Relaxed point defects in Ge2Li4CdTeSe6 (Cc)

Each is one defect in a periodic cell, named by the atoms that it adds and removes. Nearby atoms may have rearranged, and its site needn't be the most stable one. Unless it was free, the lattice is the bulk crystal's, which may come from another functional.

Cd in place of one Se atom (Cd5Ge8Li16Se23Te4, charge +2), loosely relaxed in r2SCAN+rVV10:
56
Lattice="-9.1688 -3.5419 -0.0214 0.7462 0 -10.7189 9.1688 -10.6257 0.0214" pbc="T T T"
Ge 0.599 -4.631 -10.712
Se 4.011 -7.924 -10.395
Ge -4.376 -2.686 -10.279
Ge 4.615 -5.733 -9.932
Se 7.85 -9.234 -9.796
Se -1.281 -5.809 -9.808
Cd -0.933 -1.145 -9.189
Te 2.667 -12.047 -9.137
Cd -0.731 -8.436 -9.078
Te 2.541 -4.447 -8.951
Li 3.244 -9.209 -8.283
Se -3.095 -2.258 -8.272
Se -3.042 -9.179 -8.152
Li -6.006 -5.353 -8.186
Li 6.826 -8.03 -7.706
Li -2.283 -4.535 -7.677
Se 0.975 -1.015 -7.314
Se 1.11 -8.175 -7.23
Li 1.75 -12.904 -6.593
Se 5.039 -9.413 -6.551
Se -4.163 -5.874 -6.609
Li 1.842 -5.864 -6.591
Se -0.245 -4.479 -6.182
Se -0.29 -11.479 -6.147
Li 5.565 -11.81 -5.961
Li -3.649 -8.237 -5.881
Ge 0.31 -2.296 -5.475
Ge 0.31 -9.352 -5.351
Se -5.535 -2.482 -4.998
Se 3.644 -6.018 -4.897
Ge -4.964 -4.707 -4.761
Ge 4.254 -8.263 -4.693
Se -1.509 -1.265 -4.385
Se -1.597 -8.339 -4.331
Cd -1.079 -5.74 -4.108
Cd 8.01 -9.212 -4.016
Te 2.223 -2.541 -3.689
Te 2.212 -9.517 -3.594
Se 5.777 -8.492 -2.881
Se -3.364 -4.908 -2.947
Li 2.909 -12.149 -2.805
Li 2.837 -5.215 -2.706
Li -2.732 -2.501 -2.471
Li -2.671 -9.729 -2.332
Li 0.328 -1.13 -2.252
Se 0.638 -12.862 -2.036
Se 0.502 -5.902 -1.885
Li -1.901 -7.092 -1.407
Se 4.731 -11.801 -1.191
Li 1.366 -8.212 -1.246
Se -4.554 -7.949 -1.075
Se -0.654 -9.596 -0.587
Li 5.102 -9.381 -0.615
Se -0.893 -2.524 -0.615
Cd -4.481 -5.208 -0.425
Ge -0.117 -11.876 -0.039

Cd in place of one Se atom (Cd5Ge8Li16Se23Te4, charge -2), loosely relaxed in r2SCAN+rVV10:
56
Lattice="-9.1688 -3.5419 -0.0214 0.7462 0 -10.7189 9.1688 -10.6257 0.0214" pbc="T T T"
Ge 0.588 -11.821 -10.715
Ge 0.571 -4.928 -10.428
Se 3.815 -7.894 -10.282
Ge -4.524 -2.728 -10.242
Ge 4.813 -5.774 -10.038
Se 7.772 -9.292 -9.946
Se -1.913 -5.827 -9.866
Te 3.177 -3.865 -9.46
Cd -0.974 -1.276 -9.349
Cd -0.925 -8.19 -9.182
Te 2.599 -11.906 -9.074
Li 3.197 -9.242 -8.263
Se -3.162 -2.216 -8.259
Se -2.92 -9.516 -8.179
Li -5.994 -5.164 -7.871
Li 6.928 -8.333 -7.728
Li -2.431 -4.579 -7.604
Se 0.846 -0.949 -7.488
Se 1.05 -8.214 -7.35
Li 1.84 -5.841 -6.821
Li 1.784 -13.007 -6.629
Se 4.98 -9.527 -6.536
Se -0.185 -4.469 -6.403
Se -4.293 -5.923 -6.308
Se -0.247 -11.576 -6.111
Li -3.66 -8.338 -6.07
Li 5.613 -11.948 -5.837
Ge 0.712 -2.316 -5.455
Ge 0.249 -9.361 -5.447
Se 3.578 -6.027 -5.013
Se -5.556 -2.593 -4.937
Ge 4.223 -8.258 -4.729
Se -1.632 -8.339 -4.478
Ge -4.894 -4.776 -4.351
Se -1.429 -1.375 -4.385
Cd -0.942 -5.658 -4.255
Cd 7.99 -9.418 -4.034
Te 2.165 -9.521 -3.657
Se 5.765 -8.527 -2.944
Se -3.042 -4.757 -2.879
Li 2.879 -12.169 -2.808
Te -6.599 -5.854 -2.711
Li 2.759 -5.15 -2.698
Li -2.332 -9.863 -2.413
Li -2.628 -2.376 -2.284
Li 0.15 -1.161 -2.295
Se 0.591 -12.851 -1.989
Se 0.397 -5.979 -1.947
Li -2.265 -6.808 -1.485
Se -4.208 -8.606 -1.389
Li 1.359 -8.145 -1.339
Se 4.642 -11.778 -1.138
Li 4.898 -9.291 -0.658
Se -0.764 -2.687 -0.568
Se -0.586 -9.545 -0.545
Cd -5.075 -5.523 -0.338

Cd in place of one Se atom (Cd5Ge8Li16Se23Te4, charge +3, atomic moments summing to 0.6 μB), relaxed in r2SCAN+rVV10:
56
Lattice="-9.1688 -3.5419 -0.0214 0.7462 0 -10.7189 9.1688 -10.6257 0.0214" pbc="T T T"
Se 4.045 -7.944 -10.394
Ge -4.274 -2.9 -10.182
Ge 4.606 -5.732 -9.973
Se -1.252 -5.888 -9.784
Se 7.958 -9.225 -9.734
Te 2.74 -12.085 -9.205
Cd -0.891 -1.156 -9.155
Cd -0.702 -8.542 -9.104
Te 2.52 -4.426 -9.031
Se -3.062 -9.124 -8.189
Li 3.24 -9.073 -8.225
Li -6.037 -5.39 -8.173
Se -3.042 -2.316 -8.22
Li 6.791 -7.972 -7.691
Li -2.271 -4.615 -7.625
Se 0.988 -0.955 -7.281
Se 1.078 -8.131 -7.221
Se 5.041 -9.405 -6.551
Se -4.203 -5.89 -6.585
Li 1.89 -5.834 -6.616
Li 1.745 -12.872 -6.426
Se -0.283 -11.435 -6.167
Se -0.195 -4.454 -6.2
Li 5.598 -11.777 -5.971
Li -3.625 -8.24 -5.885
Ge 0.32 -2.279 -5.458
Ge 0.301 -9.314 -5.34
Se -5.457 -2.452 -4.963
Se 3.678 -6.018 -4.913
Ge 4.26 -8.261 -4.687
Ge -4.975 -4.712 -4.739
Se -1.521 -1.243 -4.404
Se -1.609 -8.326 -4.309
Cd -1.08 -5.724 -4.15
Cd 8.015 -9.193 -4.058
Te 2.204 -9.475 -3.581
Te 2.198 -2.496 -3.636
Se -3.347 -4.873 -2.961
Se 5.787 -8.547 -2.878
Li 2.862 -12.104 -2.832
Li 2.802 -5.165 -2.774
Li -2.954 -2.411 -2.578
Li -2.677 -9.764 -2.334
Li 0.163 -1.18 -2.262
Se 0.649 -12.947 -2.085
Se 0.486 -5.873 -1.914
Li -1.844 -7.111 -1.481
Li 1.395 -8.153 -1.242
Se -4.536 -8.025 -1.15
Se 4.479 -11.74 -0.965
Se -0.586 -9.627 -0.628
Se -1.103 -2.556 -0.635
Li 5.219 -9.312 -0.544
Cd -4.348 -5.374 -0.455
Ge -0.076 -11.901 -0.13
Ge -0.208 -4.627 -0.028

Cd in place of one Se atom (Cd5Ge8Li16Se23Te4, charge +1, atomic moments summing to 0.6 μB), loosely relaxed in r2SCAN+rVV10:
56
Lattice="-9.1688 -3.5419 -0.0214 0.7462 0 -10.7189 9.1688 -10.6257 0.0214" pbc="T T T"
Ge 0.667 -4.715 -10.635
Se 3.916 -7.918 -10.373
Ge -4.425 -2.706 -10.264
Ge 4.638 -5.748 -9.908
Se 7.833 -9.271 -9.834
Se -1.428 -5.807 -9.771
Cd -0.903 -1.198 -9.246
Te 2.636 -12 -9.112
Cd -0.765 -8.356 -9.122
Te 2.811 -4.231 -8.886
Li 3.234 -9.202 -8.268
Se -3.102 -2.225 -8.278
Se -2.955 -9.358 -8.176
Li -5.865 -5.116 -8.191
Li 6.886 -8.175 -7.693
Li -2.291 -4.503 -7.677
Se 1.103 -8.159 -7.266
Se 0.99 -1.019 -7.323
Li 1.909 -5.814 -6.688
Li 1.771 -12.919 -6.578
Se 5.024 -9.461 -6.535
Se -4.137 -5.822 -6.548
Se -0.223 -4.474 -6.217
Se -0.264 -11.497 -6.118
Li -3.654 -8.252 -6.032
Li 5.565 -11.856 -5.942
Ge 0.335 -2.304 -5.483
Ge 0.286 -9.323 -5.387
Se -5.535 -2.49 -4.96
Se 3.666 -6.011 -4.933
Ge 4.251 -8.256 -4.702
Ge -4.938 -4.71 -4.671
Se -1.646 -8.346 -4.411
Se -1.498 -1.282 -4.386
Cd -1.128 -5.729 -4.155
Cd 8.007 -9.224 -3.985
Te 2.221 -2.553 -3.662
Te 2.188 -9.492 -3.609
Se 5.759 -8.487 -2.872
Se -3.365 -4.907 -2.853
Li 2.89 -12.116 -2.802
Li 2.793 -5.257 -2.732
Li -2.675 -2.512 -2.361
Li -2.689 -9.692 -2.35
Li 0.294 -1.132 -2.263
Se 0.639 -12.868 -2.016
Se 0.446 -5.925 -1.987
Li -1.957 -6.969 -1.424
Li 1.325 -8.165 -1.296
Se 4.706 -11.821 -1.18
Se -4.533 -8.064 -1.127
Se -0.665 -9.591 -0.611
Li 5.023 -9.373 -0.604
Se -0.805 -2.554 -0.605
Cd -4.587 -5.355 -0.282
Ge -0.137 -11.856 -0.033

Cd in place of one Te atom (Cd5Ge8Li16Se24Te3, charge +2), loosely relaxed in r2SCAN+rVV10:
56
Lattice="-9.1688 -3.5419 -0.0214 0.7462 0 -10.7189 9.1688 -10.6257 0.0214" pbc="T T T"
Ge 0.956 -11.569 -10.52
Se 3.988 -8.331 -10.491
Se -5.238 -4.496 -10.346
Ge -3.988 -2.612 -10.251
Ge 4.562 -6.025 -10.181
Se -1.329 -5.708 -9.88
Se 8.174 -9.232 -9.73
Cd -0.95 -8.295 -9.504
Cd -0.534 -1.15 -9.33
Te 2.546 -4.775 -9.051
Cd 2.592 -10.118 -8.813
Se -3.066 -9.465 -8.391
Se -2.795 -2.21 -8.347
Li -5.797 -5.686 -8.17
Li 6.905 -8.297 -7.75
Li 3.79 -7.424 -7.69
Li -2.223 -4.6 -7.689
Se 0.931 -8.395 -7.462
Se 1.18 -1.292 -7.307
Se 4.757 -9.638 -6.842
Li 1.498 -6.028 -6.655
Se -4.004 -5.976 -6.539
Li 1.687 -13.192 -6.438
Se -0.321 -11.738 -6.091
Li -3.621 -8.413 -6.123
Li 5.637 -11.901 -6.025
Se -0.343 -4.549 -5.994
Ge 0.218 -9.546 -5.475
Ge 0.329 -2.373 -5.4
Se 3.6 -6.268 -5.282
Se -5.439 -2.559 -5.108
Ge 4.149 -8.507 -4.82
Ge -4.851 -4.788 -4.728
Se -1.643 -8.481 -4.543
Se -1.518 -1.244 -4.488
Cd -1.218 -5.92 -3.894
Te 2.129 -9.651 -3.688
Cd 8.198 -9.339 -3.743
Te 2.254 -2.489 -3.633
Se 5.726 -8.651 -3.069
Li 2.832 -5.191 -3.076
Li 2.955 -12.307 -2.897
Se -3.387 -4.897 -2.857
Li -2.674 -9.807 -2.495
Li -2.508 -2.534 -2.481
Se 0.655 -5.926 -2
Se 0.787 -12.83 -1.788
Li 1.268 -8.239 -1.368
Li -7.794 -4.579 -1.409
Se -4.561 -8.451 -1.339
Se 4.755 -11.785 -1.208
Se -0.739 -9.606 -0.81
Li -4.131 -6.014 -0.715
Se -0.576 -2.542 -0.743
Li 5.449 -9.378 -0.586
Ge -0.132 -4.766 -0.12

Cd in place of one Te atom (Cd5Ge8Li16Se24Te3, charge +4), loosely relaxed in r2SCAN+rVV10:
56
Lattice="-9.1688 -3.5419 -0.0214 0.7462 0 -10.7189 9.1688 -10.6257 0.0214" pbc="T T T"
Ge 1.056 -11.242 -10.597
Se 4.02 -8.336 -10.484
Se -5.454 -4.165 -10.532
Ge -3.98 -2.445 -10.289
Se 8.496 -9.343 -10.244
Ge 4.516 -6.027 -10.073
Se -1.434 -5.647 -9.878
Cd -1.138 -8.186 -9.318
Cd -0.48 -1.189 -9.269
Te 2.49 -4.781 -8.98
Cd 2.676 -9.959 -8.726
Li -5.816 -5.611 -8.352
Se -2.845 -2.07 -8.354
Se -3.149 -9.575 -8.232
Li 7.112 -8.36 -8.177
Li -2.237 -4.496 -7.728
Se 0.879 -8.359 -7.443
Li 3.984 -7.442 -7.435
Se 1.199 -1.25 -7.279
Se 4.734 -9.825 -6.762
Se -4.009 -5.981 -6.678
Li 1.439 -6.021 -6.643
Li 1.875 -13.156 -6.514
Se -0.228 -11.745 -6.342
Li -3.86 -8.413 -6.026
Se -0.409 -4.542 -6.002
Li 5.775 -12.025 -5.847
Ge 0.047 -9.56 -5.573
Ge 0.4 -2.424 -5.407
Se 3.306 -6.623 -4.995
Se -5.391 -2.588 -5.011
Ge -4.8 -4.841 -4.818
Ge 4.19 -8.78 -4.727
Se -1.766 -8.531 -4.55
Se -1.35 -1.271 -4.321
Cd 8.24 -9.323 -4.061
Cd -1.191 -5.96 -3.889
Te 2.36 -2.632 -3.712
Te 1.832 -9.646 -3.484
Se 5.836 -8.743 -3.089
Li 2.902 -5.259 -2.857
Se -3.401 -4.987 -2.891
Li -5.835 -2.608 -2.564
Li -2.488 -2.636 -2.454
Se 1.077 -11.896 -2.363
Li -2.758 -9.822 -2.444
Se 0.65 -5.88 -1.984
Li -8.006 -4.754 -1.674
Se 4.858 -11.707 -1.289
Se -4.529 -8.421 -1.171
Li 1.13 -8.075 -1.068
Se -0.917 -9.388 -0.693
Li -4.288 -5.909 -0.694
Se -0.644 -2.581 -0.687
Li 5.465 -9.329 -0.644
Ge -0.18 -4.792 -0.077

Cd in place of one Te atom (Cd5Ge8Li16Se24Te3, charge -2), relaxed in r2SCAN+rVV10:
56
Lattice="-9.1688 -3.5419 -0.0214 0.7462 0 -10.7189 9.1688 -10.6257 0.0214" pbc="T T T"
Ge 0.931 -11.891 -10.6
Se -5.146 -4.64 -10.464
Se 4.004 -8.206 -10.341
Ge 4.662 -5.968 -10.095
Ge -4.71 -2.26 -10.034
Se 7.898 -9.28 -9.939
Se -1.225 -5.761 -9.919
Cd -0.729 -8.348 -9.486
Cd -0.852 -1.157 -9.365
Te 2.598 -4.702 -9.018
Cd 2.654 -11.548 -8.343
Se -2.936 -9.282 -8.345
Li -5.881 -5.542 -8.319
Se -2.858 -2.356 -8.336
Li 3.241 -8.764 -8.022
Li 6.972 -8.124 -7.885
Li -2.176 -4.631 -7.755
Se 1.079 -1.108 -7.385
Se 0.918 -8.166 -7.309
Se 5.152 -9.351 -6.569
Se -4.078 -5.939 -6.613
Li 1.784 -5.945 -6.636
Li 1.576 -13.093 -6.251
Li 5.63 -11.845 -6.241
Se -0.402 -11.611 -6.056
Li -3.551 -8.335 -6.072
Se -0.191 -4.536 -6.096
Ge 0.31 -2.291 -5.499
Ge 0.276 -9.443 -5.435
Se -5.411 -2.506 -5.16
Se 3.678 -6.034 -5.066
Ge -4.829 -4.729 -4.77
Ge 4.326 -8.254 -4.7
Se -1.619 -1.342 -4.545
Se -1.6 -8.418 -4.433
Cd -1.071 -5.854 -3.977
Cd 8.009 -9.411 -3.835
Te 2.253 -9.562 -3.703
Te 2.225 -2.383 -3.686
Se -3.291 -4.918 -2.956
Li 2.972 -12.271 -2.897
Se 5.791 -8.393 -2.855
Li 2.891 -5.014 -2.925
Li -2.567 -2.54 -2.386
Li -2.51 -9.628 -2.305
Se 0.714 -12.966 -2.079
Se 0.739 -5.905 -1.99
Se 4.766 -11.912 -1.263
Se -4.471 -8.354 -1.258
Li 1.403 -8.235 -1.307
Li -7.749 -4.592 -1.332
Se -0.529 -9.672 -0.762
Li 5.142 -9.56 -0.7
Li -4.041 -5.894 -0.735
Se -0.571 -2.526 -0.747
Ge -0.065 -4.721 -0.109

Cd in place of one Te atom (Cd5Ge8Li16Se24Te3, charge +1, atomic moments summing to 0.6 μB), relaxed in r2SCAN+rVV10:
56
Lattice="-9.1688 -3.5419 -0.0214 0.7462 0 -10.7189 9.1688 -10.6257 0.0214" pbc="T T T"
Ge 0.861 -11.663 -10.681
Se 4.017 -8.262 -10.438
Ge 4.598 -5.964 -10.18
Se -5.336 -4.261 -10.233
Ge -4.531 -2.066 -9.904
Se 8.085 -9.258 -9.836
Se -1.271 -5.773 -9.836
Cd -0.834 -8.36 -9.465
Cd -0.658 -1.18 -9.346
Te 2.566 -4.731 -9.023
Cd 2.897 -10.615 -8.927
Se -3.017 -9.44 -8.389
Se -2.819 -2.185 -8.261
Li -5.866 -5.584 -8.191
Li 6.96 -8.286 -7.784
Li 3.812 -7.603 -7.789
Li -2.29 -4.577 -7.728
Se 1.18 -8.675 -7.606
Se 1.087 -1.269 -7.293
Se 4.925 -9.644 -6.757
Li 1.447 -6.17 -6.795
Se -4.06 -5.988 -6.555
Li 1.733 -13.249 -6.36
Se -0.266 -11.795 -6.125
Li -3.654 -8.424 -6.145
Li 5.705 -11.949 -6.002
Se -0.337 -4.574 -6.038
Ge 0.34 -9.602 -5.545
Ge 0.298 -2.397 -5.388
Se 3.531 -6.272 -5.345
Se -5.403 -2.57 -5.037
Ge 4.208 -8.465 -4.827
Se -1.528 -8.439 -4.721
Ge -4.859 -4.819 -4.712
Se -1.562 -1.368 -4.375
Cd -1.154 -5.901 -3.908
Cd 8.099 -9.426 -3.843
Te 2.204 -9.684 -3.704
Te 2.229 -2.494 -3.614
Se 5.792 -8.401 -3.081
Li 2.876 -5.182 -3.071
Se -3.381 -5.011 -2.855
Li 2.987 -12.327 -2.808
Li -2.635 -9.558 -2.561
Li -2.676 -2.606 -2.306
Se 0.684 -5.936 -1.989
Se 0.73 -12.901 -1.924
Li 1.35 -8.251 -1.365
Se -4.559 -8.278 -1.29
Li -7.809 -4.595 -1.294
Se 4.712 -11.72 -1.133
Se -0.695 -9.591 -0.866
Li 5.355 -9.34 -0.738
Se -0.62 -2.577 -0.736
Li -4.212 -5.753 -0.551
Ge -0.11 -4.775 -0.095

Cd in place of one Te atom (Cd5Ge8Li16Se24Te3, charge -1, atomic moments summing to 0.5 μB), loosely relaxed in r2SCAN+rVV10:
56
Lattice="-9.1688 -3.5419 -0.0214 0.7462 0 -10.7189 9.1688 -10.6257 0.0214" pbc="T T T"
Ge 0.775 -11.775 -10.639
Se 4 -8.171 -10.442
Se -5.142 -4.537 -10.354
Ge 4.64 -5.935 -10.123
Se 7.863 -9.272 -9.915
Se -1.229 -5.735 -9.918
Ge -4.531 -2.254 -9.882
Cd -0.791 -8.324 -9.489
Cd -0.722 -1.135 -9.373
Te 2.588 -4.702 -9.008
Cd 2.611 -11.682 -8.676
Se -2.965 -9.311 -8.361
Li -5.873 -5.579 -8.261
Se -2.71 -2.365 -8.277
Li 3.324 -8.637 -8.102
Li 6.923 -8.157 -7.831
Li -2.137 -4.684 -7.723
Se 0.965 -8.286 -7.391
Se 1.121 -1.114 -7.339
Li 1.73 -6.015 -6.671
Se 5.08 -9.466 -6.616
Se -4.064 -5.929 -6.583
Li 1.649 -13.129 -6.21
Li 5.69 -11.895 -6.175
Se -0.337 -11.649 -6.109
Li -3.585 -8.347 -6.095
Se -0.181 -4.546 -6.058
Ge 0.284 -9.469 -5.468
Ge 0.33 -2.308 -5.461
Se 3.655 -6.091 -5.121
Se -5.381 -2.48 -5.068
Ge 4.292 -8.312 -4.749
Ge -4.823 -4.723 -4.745
Se -1.595 -8.419 -4.508
Se -1.584 -1.34 -4.498
Cd 8.052 -9.398 -3.874
Cd -1.095 -5.86 -3.946
Te 2.229 -9.583 -3.702
Te 2.247 -2.381 -3.651
Li 2.901 -5.05 -2.964
Se 5.797 -8.418 -2.933
Se -3.302 -4.899 -2.925
Li 2.947 -12.282 -2.795
Li -2.632 -9.598 -2.402
Li -2.581 -2.519 -2.338
Se 0.663 -12.941 -1.989
Se 0.733 -5.894 -1.994
Se -4.509 -8.271 -1.256
Li 1.337 -8.232 -1.336
Li -7.71 -4.558 -1.294
Se 4.744 -11.89 -1.145
Se -0.664 -9.624 -0.829
Se -0.533 -2.511 -0.757
Li 5.16 -9.497 -0.739
Li -4.065 -5.822 -0.693
Ge -0.058 -4.716 -0.108

Cd in place of one Ge atom (Cd5Ge7Li16Se24Te4, charge -2), loosely relaxed in r2SCAN+rVV10:
56
Lattice="-9.1688 -3.5419 -0.0214 0.7462 0 -10.7189 9.1688 -10.6257 0.0214" pbc="T T T"
Se 4.022 -8.152 -10.379
Se -5.21 -4.539 -10.429
Ge -4.516 -2.349 -10.101
Ge 4.66 -5.925 -9.976
Se 7.949 -9.25 -9.822
Se -1.474 -5.752 -9.712
Cd -0.708 -1.245 -9.439
Cd -0.851 -8.181 -9.313
Te 2.595 -11.709 -8.989
Te 2.733 -4.673 -8.867
Se -2.868 -9.477 -8.273
Se -2.951 -2.132 -8.328
Li 3.256 -9.057 -8.213
Li -5.874 -5.612 -8.248
Li 7 -8.22 -7.665
Li -2.253 -4.512 -7.737
Se 1.057 -1.189 -7.35
Se 1.036 -8.266 -7.316
Li 1.799 -13.083 -6.661
Li 1.799 -5.957 -6.643
Se -4.051 -5.841 -6.567
Se 5.071 -9.462 -6.549
Li -3.587 -8.304 -6.203
Li 5.553 -11.873 -6.053
Se -0.258 -4.54 -6.115
Se -0.199 -11.675 -6.041
Ge 0.32 -2.365 -5.451
Ge 0.294 -9.439 -5.431
Se 3.734 -6.04 -5.062
Se -5.5 -2.519 -5.051
Ge 4.298 -8.261 -4.71
Ge -4.853 -4.743 -4.696
Se -1.644 -8.476 -4.531
Se -1.601 -1.346 -4.529
Cd -1.082 -5.891 -3.956
Cd 8.038 -9.433 -3.909
Te 2.247 -9.554 -3.671
Te 2.231 -2.444 -3.635
Li 2.911 -12.154 -2.898
Se 5.84 -8.43 -2.9
Li 2.912 -5.155 -2.881
Se -3.32 -4.896 -2.899
Li -2.59 -9.59 -2.341
Li -2.587 -2.489 -2.338
Se 0.775 -6.053 -2.207
Se 0.7 -12.851 -1.988
Li -7.816 -4.541 -1.353
Li 1.438 -8.194 -1.335
Se 4.662 -11.791 -1.213
Se -4.485 -8.344 -1.185
Se -0.625 -2.283 -0.871
Se -0.599 -9.543 -0.686
Li 5.18 -9.393 -0.654
Li -4.032 -5.932 -0.633
Ge -0.085 -11.744 -0.058
Cd -0.082 -4.742 -0.122

Cd in place of one Ge atom (Cd5Ge7Li16Se24Te4, charge -1, atomic moments summing to 0.6 μB), loosely relaxed in r2SCAN+rVV10:
56
Lattice="-9.1688 -3.5419 -0.0214 0.7462 0 -10.7189 9.1688 -10.6257 0.0214" pbc="T T T"
Se 4.026 -8.127 -10.372
Se -5.2 -4.549 -10.419
Ge -4.528 -2.343 -10.097
Ge 4.683 -5.909 -9.977
Se 7.945 -9.244 -9.822
Se -1.467 -5.74 -9.708
Cd -0.734 -1.228 -9.425
Cd -0.792 -8.2 -9.314
Te 2.596 -11.704 -8.991
Te 2.709 -4.699 -8.865
Se -2.846 -9.433 -8.276
Se -2.962 -2.134 -8.325
Li 3.27 -9.056 -8.206
Li -5.898 -5.577 -8.239
Li 7.007 -8.203 -7.657
Li -2.269 -4.496 -7.72
Se 1.042 -1.185 -7.358
Se 1.054 -8.255 -7.311
Li 1.796 -13.08 -6.67
Se 5.084 -9.467 -6.551
Li 1.796 -5.96 -6.589
Se -4.073 -5.859 -6.575
Li -3.564 -8.308 -6.178
Se -0.259 -4.535 -6.143
Li 5.551 -11.881 -6.042
Se -0.192 -11.663 -6.043
Ge 0.305 -2.361 -5.458
Ge 0.301 -9.433 -5.428
Se 3.754 -6.05 -5.069
Se -5.517 -2.523 -5.048
Ge 4.319 -8.272 -4.711
Ge -4.869 -4.745 -4.703
Se -1.632 -8.472 -4.51
Se -1.602 -1.343 -4.515
Cd -1.114 -5.885 -4.019
Cd 8.039 -9.419 -3.917
Te 2.241 -9.522 -3.651
Te 2.224 -2.476 -3.65
Li 2.88 -12.166 -2.889
Se 5.842 -8.431 -2.891
Li 2.986 -5.16 -2.899
Se -3.321 -4.9 -2.92
Li -2.638 -2.492 -2.372
Li -2.6 -9.594 -2.337
Se 0.788 -5.995 -2.261
Se 0.679 -12.916 -1.961
Li 1.448 -8.165 -1.315
Li -7.801 -4.62 -1.344
Se 4.644 -11.795 -1.215
Se -4.466 -8.306 -1.17
Se -0.679 -2.35 -0.858
Se -0.592 -9.546 -0.708
Li 5.175 -9.397 -0.654
Li -4.031 -5.883 -0.662
Ge -0.077 -11.751 -0.054
Cd -0.049 -4.806 -0.125

Ge in place of one Se atom (Cd4Ge9Li16Se23Te4, charge -2), relaxed in r2SCAN+rVV10:
56
Lattice="-9.1688 -3.5419 -0.0214 0.7462 0 -10.7189 9.1688 -10.6257 0.0214" pbc="T T T"
Ge 4.827 -6.035 -10.499
Se -5.311 -4.562 -10.357
Se 3.959 -8.323 -10.328
Ge -4.604 -2.368 -10.079
Se 7.885 -9.318 -9.889
Se -1.052 -5.75 -9.707
Cd -0.808 -1.27 -9.354
Cd -0.766 -8.365 -9.249
Te 2.792 -4.701 -9.102
Te 2.504 -11.747 -8.989
Se -2.984 -9.346 -8.394
Se -3.02 -2.23 -8.305
Li 3.335 -9.171 -8.164
Li -6.078 -5.612 -8.214
Li 6.939 -8.09 -7.745
Li -2.255 -4.592 -7.659
Se 1.135 -8.331 -7.354
Se 0.911 -1.134 -7.314
Li 1.808 -5.952 -6.769
Se -4.18 -5.922 -6.695
Li 1.768 -13.082 -6.614
Se 5.143 -9.445 -6.488
Se -0.249 -11.684 -6.051
Li -3.543 -8.304 -6.149
Se -0.225 -4.553 -6.11
Li 5.528 -11.889 -6.001
Ge 0.323 -9.454 -5.455
Ge 0.238 -2.361 -5.416
Se 3.653 -6.028 -5.068
Se -5.499 -2.593 -5.088
Ge 4.28 -8.231 -4.693
Ge -4.778 -4.836 -4.683
Se -1.497 -8.32 -4.569
Se -1.694 -1.426 -4.381
Cd 7.927 -9.445 -3.931
Cd -1.157 -5.691 -3.854
Te 2.164 -2.45 -3.709
Te 2.238 -9.541 -3.641
Li 2.904 -12.224 -2.936
Se 5.817 -8.265 -2.869
Li 3.064 -4.936 -2.85
Ge -3.373 -5.108 -2.706
Li -2.616 -9.328 -2.53
Li -2.618 -2.678 -2.158
Se 0.651 -12.974 -2.013
Se 0.847 -5.903 -1.963
Se -4.073 -7.35 -1.935
Li -7.788 -4.67 -1.411
Se 4.666 -11.889 -1.205
Li 1.388 -8.249 -1.241
Se -0.7 -9.618 -0.751
Li 5.072 -9.455 -0.729
Se -0.566 -2.57 -0.696
Li -3.949 -5.635 -0.24
Ge -0.132 -11.814 -0.114
Ge 0.085 -4.766 -0.035

Ge in place of one Se atom (Cd4Ge9Li16Se23Te4, charge -1, atomic moments summing to 0.5 μB), loosely relaxed in r2SCAN+rVV10:
56
Lattice="-9.1688 -3.5419 -0.0214 0.7462 0 -10.7189 9.1688 -10.6257 0.0214" pbc="T T T"
Ge 0.822 -4.742 -10.691
Ge 4.827 -6.051 -10.488
Se -5.236 -4.595 -10.404
Se 4 -8.33 -10.311
Ge -4.58 -2.388 -10.09
Se 7.867 -9.297 -9.881
Se -1.044 -5.756 -9.656
Cd -0.832 -1.234 -9.346
Cd -0.751 -8.393 -9.218
Te 2.809 -4.703 -9.075
Te 2.523 -11.769 -9.022
Se -3.007 -9.302 -8.385
Li -6.058 -5.595 -8.252
Se -3.025 -2.224 -8.3
Li 3.332 -9.179 -8.155
Li 6.905 -8.058 -7.751
Li -2.295 -4.58 -7.655
Se 1.144 -8.31 -7.337
Se 0.923 -1.144 -7.33
Li 1.781 -5.926 -6.764
Se -4.201 -5.923 -6.663
Li 1.71 -13.057 -6.647
Se 5.137 -9.43 -6.48
Se -0.283 -11.638 -6.058
Li -3.576 -8.314 -6.123
Se -0.27 -4.531 -6.074
Li 5.495 -11.879 -6.015
Ge 0.344 -9.439 -5.445
Ge 0.213 -2.321 -5.423
Se 3.626 -6.025 -5.062
Se -5.568 -2.554 -5.1
Ge 4.271 -8.225 -4.687
Ge -4.918 -4.794 -4.732
Se -1.506 -8.334 -4.549
Se -1.71 -1.382 -4.407
Cd 7.916 -9.394 -3.923
Cd -0.894 -5.801 -3.838
Te 2.108 -2.44 -3.681
Te 2.234 -9.523 -3.622
Li 2.867 -12.199 -2.925
Se 5.794 -8.253 -2.852
Ge -3.311 -5.207 -2.923
Li 3.047 -4.935 -2.863
Li -2.57 -9.375 -2.486
Li -2.527 -2.659 -2.247
Se -4.037 -7.302 -2.08
Se 0.634 -12.978 -2.008
Se 0.874 -5.913 -1.88
Li -7.806 -4.655 -1.367
Se 4.699 -11.966 -1.247
Li 1.407 -8.282 -1.194
Se -0.69 -9.612 -0.729
Li 5.076 -9.511 -0.749
Se -0.576 -2.569 -0.673
Li -3.895 -5.77 -0.201
Ge -0.139 -11.819 -0.107
